Relaxed structures: GdVO4

Films of GdVO4 with (001) faces were cut to different thicknesses. Each has the bulk's composition, and bare surfaces. Indices refer to the conventional cell of the ordered crystal (I41/a). The in-plane lattice was held at the bulk's, and all atoms relaxed.

GdVO4 (I41/a), spin-polarized, relaxed in PBEsol:
{"group": "I4_1/a", "origin": 2, "cell": {"a": 5.046, "c": 11.289}, "sites": [["Gd", "4b", 0, 0.25, 0.625], ["O", "16f", 0.1422, 0.4974, 0.7945], ["V", "4a", 0, 0.25, 0.125]]}

GdVO4 (I41/a), spin-polarized, relaxed in r2SCAN:
{"group": "I4_1/a", "origin": 2, "cell": {"a": 5.071, "c": 11.373}, "sites": [["Gd", "4b", 0, 0.25, 0.625], ["O", "16f", 0.1409, 0.4984, 0.7952], ["V", "4a", 0, 0.25, 0.125]]}

The (001) surface of GdVO4 (I41/a), 5.6 Å film, spin-polarized, relaxed in PBEsol:
12
Lattice="5.0457 0 0 0 5.0457 0 0 0 17.6392" pbc="T T F"
O 0.841 1.385 6.532
O 4.205 3.661 6.532
V 0 2.523 7.443
Gd 2.523 0 7.504
O 3.754 1.669 8.308
O 1.291 3.376 8.308
O 1.291 0.854 9.331
O 3.754 4.192 9.331
Gd 2.523 2.523 10.136
V 0 0 10.196
O 4.205 1.138 11.107
O 0.841 3.908 11.107

The (001) surface of GdVO4 (I41/a), 5.6 Å film, spin-polarized, relaxed in r2SCAN:
12
Lattice="5.0713 0 0 0 5.0713 0 0 0 17.6392" pbc="T T F"
O 0.838 1.392 6.52
O 4.233 3.679 6.52
V 0 2.536 7.427
Gd 2.536 0 7.493
O 3.78 1.689 8.296
O 1.292 3.382 8.296
O 1.292 0.847 9.344
O 3.78 4.225 9.344
Gd 2.536 2.536 10.146
V 0 0 10.213
O 4.233 1.143 11.119
O 0.838 3.928 11.119

The (001) surface of GdVO4 (I41/a), 8.5 Å film, spin-polarized, relaxed in PBEsol:
18
Lattice="5.0457 0 0 0 5.0457 0 0 0 20.4617" pbc="T T F"
O 0.837 1.365 6.533
O 4.209 3.681 6.533
V 0 2.523 7.434
Gd 2.523 0 7.491
O 3.75 1.703 8.31
O 1.296 3.342 8.31
O 1.261 0.761 9.335
O 3.785 4.284 9.335
V 0 0 10.231
Gd 2.523 2.523 10.231
O 4.284 1.261 11.127
O 0.761 3.785 11.127
O 1.703 1.296 12.151
O 3.342 3.75 12.151
V 2.523 0 13.028
Gd 0 2.523 12.971
O 3.681 0.837 13.929
O 1.365 4.209 13.929

The (001) surface of GdVO4 (I41/a), 8.5 Å film, spin-polarized, relaxed in r2SCAN:
18
Lattice="5.0713 0 0 0 5.0713 0 0 0 20.4617" pbc="T T F"
O 0.834 1.373 6.51
O 4.237 3.698 6.51
V 0 2.536 7.407
Gd 2.536 0 7.469
O 3.777 1.721 8.288
O 1.294 3.35 8.288
O 1.264 0.756 9.336
O 3.807 4.316 9.336
V 0 0 10.231
Gd 2.536 2.536 10.231
O 4.316 1.264 11.126
O 0.756 3.807 11.126
O 1.721 1.294 12.174
O 3.35 3.777 12.174
Gd 0 2.536 12.993
V 2.536 0 13.055
O 3.698 0.834 13.952
O 1.373 4.237 13.952

The (001) surface of GdVO4 (I41/a), 11.3 Å film, spin-polarized, relaxed in PBEsol:
24
Lattice="5.0457 0 0 0 5.0457 0 0 0 23.2842" pbc="T T F"
O 0.837 1.367 6.53
O 4.209 3.678 6.53
V 0 2.523 7.432
Gd 2.523 0 7.492
O 3.754 1.702 8.313
O 1.292 3.344 8.313
O 1.28 0.761 9.333
O 3.766 4.285 9.333
V 0 0 10.218
Gd 2.523 2.523 10.212
O 4.329 1.261 11.133
O 0.716 3.784 11.133
O 1.807 1.261 12.152
O 3.239 3.784 12.152
V 2.523 0 13.066
Gd 0 2.523 13.072
O 3.803 0.761 13.952
O 1.243 4.285 13.952
O 1.231 1.702 14.971
O 3.815 3.344 14.971
Gd 0 0 15.792
V 2.523 2.523 15.852
O 3.36 1.367 16.754
O 1.686 3.678 16.754

The (001) surface of GdVO4 (I41/a), 11.3 Å film, spin-polarized, relaxed in r2SCAN:
24
Lattice="5.0713 0 0 0 5.0713 0 0 0 23.2842" pbc="T T F"
O 0.834 1.376 6.498
O 4.237 3.696 6.498
V 0 2.536 7.396
Gd 2.536 0 7.461
O 3.78 1.72 8.28
O 1.291 3.351 8.28
O 1.281 0.754 9.323
O 3.79 4.317 9.323
V 0 0 10.21
Gd 2.536 2.536 10.202
O 4.358 1.263 11.122
O 0.713 3.808 11.122
O 1.822 1.263 12.162
O 3.249 3.808 12.162
V 2.536 0 13.074
Gd 0 2.536 13.082
O 3.817 0.754 13.961
O 1.254 4.317 13.961
O 1.244 1.72 15.004
O 3.827 3.351 15.004
Gd 0 0 15.824
V 2.536 2.536 15.888
O 3.37 1.376 16.786
O 1.702 3.696 16.786
